Relaxed structures: Al0.25Ga0.75As0.8125Sb0.1875/Al0.25Ga0.75As0.5625Sb0.4375 on GaAs(001)

Each layer is strained to the substrate's lattice, and an alloy is one quasirandom cell.

A superlattice of the two layers (Al14As34Ga34Sb14), relaxed in r2SCAN:
96
Lattice="7.9917 0 0 0 7.9917 0 0 0 35.5972" pbc="T T T"
Ga 3.947 4.033 0.624
Al 0.101 3.907 0.725
Ga 4.005 7.969 0.655
Al 7.984 0.085 0.768
As 2.036 0.001 2.118
As 2.054 4.014 2.172
Sb 5.973 4.005 2.212
As 5.959 7.986 2.173
Al 2.124 1.98 3.537
Ga 2.012 6.035 3.611
Ga 5.866 1.902 3.685
Ga 5.991 6.089 3.735
Sb 0.036 1.963 5.092
As 3.964 6.034 5.115
As 0.043 6.051 5.105
As 3.942 1.955 5.151
Ga 3.915 4.005 6.502
Ga 0.097 4.091 6.553
Ga 3.976 7.978 6.619
Al 0.009 7.906 6.686
As 2.017 4.014 8.05
Sb 5.989 4.011 8.053
As 2.009 7.976 8.059
As 5.977 7.971 8.075
Ga 2.003 1.979 9.467
Ga 2.017 6.015 9.488
Ga 5.994 1.913 9.575
Ga 5.98 6.073 9.599
As 0.042 1.953 10.953
As 3.961 1.959 10.958
As 0.041 6.033 10.951
As 3.96 6.031 10.957
Al 0.116 3.997 12.3
Ga 3.91 4.01 12.307
Al 0.025 7.984 12.445
Ga 3.973 7.972 12.439
As 2.01 4.016 13.837
Sb 5.995 4.008 13.804
As 2.005 7.974 13.89
As 5.986 7.965 13.862
Al 2.088 2.011 15.241
Ga 5.916 1.93 15.307
Ga 2.003 5.986 15.344
Ga 5.987 6.04 15.391
Sb 0.014 1.992 16.816
As 3.982 2.001 16.769
As 0.001 5.979 16.807
As 3.989 5.985 16.805
Al 4.045 0.013 18.183
Ga 3.992 3.979 18.244
Al 7.909 7.874 18.315
Ga 0.001 4.077 18.353
As 5.959 4.001 19.715
As 5.937 7.988 19.721
As 2.03 3.99 19.761
Sb 2.024 7.989 19.81
Ga 5.899 5.987 21.131
Ga 5.985 2.007 21.165
Al 1.993 2.105 21.33
Ga 2.112 5.887 21.287
As 4.043 2.018 22.674
As 7.93 2.016 22.679
As 4.062 5.974 22.72
Sb 7.947 5.976 22.724
Al 4.091 0.014 24.101
Ga 4.089 3.984 24.132
Ga 7.895 0.115 24.218
Ga 7.876 3.88 24.235
Sb 2.027 0.046 25.709
As 5.949 0.037 25.691
Sb 2.018 3.951 25.711
As 5.949 3.952 25.681
Ga 5.982 5.967 27.05
Ga 5.914 2.021 27.171
Ga 1.978 5.995 27.27
Ga 2.115 1.997 27.397
As 4.084 2.025 28.795
Sb 7.942 2.013 28.804
Sb 4.053 5.978 28.782
Sb 7.906 5.97 28.797
Al 4.138 0.119 30.278
Ga 4.025 3.903 30.368
Al 7.823 7.99 30.415
Ga 7.974 3.989 30.482
Sb 2.027 0.043 31.785
As 2.038 3.948 31.847
As 5.933 0.046 31.922
As 5.961 3.961 31.885
Ga 2.1 5.931 33.264
Ga 5.891 5.982 33.264
Ga 5.98 2.023 33.401
Al 2.001 2.064 33.418
As 0.004 1.993 34.836
As 3.988 2.008 34.845
Sb 0.003 5.995 34.782
As 3.989 5.996 34.777
